Nb10MoWSn4 (I-42m)

This crystal was modelled from Nb5MoSn2 (P-4m2; itself a constructed crystal) by replacing 50% of the Mo by W in an ordered pattern.

How was it computed?
The geometry is from r2SCAN (VASP, 450 eV cutoff) under symmetry constraints. Single-point runs followed with BEEF-vdW (VASP). Values from PBEsol (VASP) and the machine-learned potential PET-OMAD-S follow a separate relaxation.

Computing times, on virtual CPUs of a shared Intel Xeon server
Method | k-points | One run
r2SCAN (VASP) | 6×6×6 | not given
r2SCAN (GPAW) | 6×6×6 | 15 min on 8 CPUs
PBEsol (VASP) | 6×6×6 | not given
BEEF-vdW (VASP) | 6×6×6 | not given
PET-OMAD-S | n/a | under 1 s on 1 CPU
One run is the wall time to compute the 16-atom cell from scratch, at fixed geometry with those k-points, plus any analysis of its bands, orbitals and charges, which differs between methods.

BEEF-vdW is a GGA with nonlocal correlation for dispersion forces, fitted with surface chemistry in mind. The density of states is a broadened average over interpolated bands, and can be 20% or more from the value at the Fermi level itself.

Where are the atoms?
data_Nb10MoWSn4
_symmetry_space_group_name_H-M 'I-42m'
_symmetry_Int_Tables_number 121
_cell_length_a 7.426
_cell_length_b 7.426
_cell_length_c 10.581
_cell_angle_alpha 90
_cell_angle_beta 90
_cell_angle_gamma 90
loop_
_atom_site_label
_atom_site_fract_x
_atom_site_fract_y
_atom_site_fract_z
Nb1 0 0 0.2511
Nb2 0.1254 0.3731 0.1236
W1 0 0 0
Mo1 0 0 0.5
Sn1 0.2498 0.2498 0.3744

What does the calculation predict?
Formation energy (eV/atom): r2SCAN gives −0.187, PBEsol gives −0.192, PET-OMAD-S gives −0.163
Volume per atom (Å³): r2SCAN gives 18.23, PBEsol gives 17.79, PET-OMAD-S gives 17.84
Bulk modulus (GPa): PET-OMAD-S gives 167
Density of states within 0.4 eV of E_F (states/eV per atom): r2SCAN gives 0.93, PBEsol gives 0.99, BEEF-vdW gives 1.02

It has no band gap in r2SCAN, and the states at the Fermi level are mainly Nb d.

What is known of its stability?
At 0 K, PET-OMAD-S finds no imaginary vibration at the zone centre.